Computed properties of Sc2AuSi3 (P-6m2)

This crystal was derived from Sc2AuGa3 (P3m1; itself a constructed crystal) by replacing Ga by Si.

PBEsol: plane-wave DFT (VASP), gave the structure
PET-MAD-S 1.6: machine-learned potential, relaxed for itself
r2SCAN: meta-GGA DFT (GPAW), relaxed for itself

Computing times, on virtual CPUs of a shared Intel Xeon server
Method | k-points | One run
PBEsol (VASP) | 10×10×6 | not given
r2SCAN (GPAW) | 10×10×6 | 8.6 min on 6 CPUs
RPA@r2SCAN (VASP) | n/a | not given
PET-MAD-S 1.6 | n/a | under 1 s on 1 CPU
One run is the wall time to compute the 6-atom cell from scratch, at fixed geometry with those k-points, plus any analysis of its bands, orbitals and charges, which differs between methods. The RPA's time for a cell covers about twenty starts of its program, on the primitive cell and several k-meshes, which count as one run.

The density of states is a broadened average over interpolated bands, and can be 20% or more from the value at the Fermi level itself.

data_Sc2AuSi3
_symmetry_space_group_name_H-M 'P-6m2'
_symmetry_Int_Tables_number 187
_cell_length_a 4.177
_cell_length_b 4.177
_cell_length_c 6.614
_cell_angle_alpha 90
_cell_angle_beta 90
_cell_angle_gamma 120
loop_
_atom_site_label
_atom_site_fract_x
_atom_site_fract_y
_atom_site_fract_z
Sc1 0 0 0.2592
Si1 0.3333 0.6667 0.5
Si2 0.6667 0.3333 0
Si3 0.6667 0.3333 0.5
Au1 0.3333 0.6667 0

Property | Method and value
Formation energy (eV/atom) | PBEsol gives −0.653, PET-MAD-S 1.6 gives −0.560, r2SCAN gives −0.610
Volume per atom (Å³) | PBEsol gives 16.66, PET-MAD-S 1.6 gives 17.64, r2SCAN gives 17.69
Bulk modulus (GPa) | PET-MAD-S 1.6 gives 87
Density of states at E_F (states/eV per atom) | PBEsol gives 0.40, r2SCAN gives 0.42

It has no band gap in PBEsol, and the states at the Fermi level are mainly Sc d and Si p.

At 0 K, PET-MAD-S 1.6 finds it unstable, with imaginary vibration in a supercell of 24 atoms (down to 47i cm⁻¹). The RPA's numerical error is about 5 meV per atom in a crystal with a clear gap and 15 in one without, or at times three times that, so it doesn't resolve smaller differences. In RPA@r2SCAN (VASP), at the PBEsol geometry and so with some strain energy, this crystal's formation energy from the elements is −0.480 eV/atom.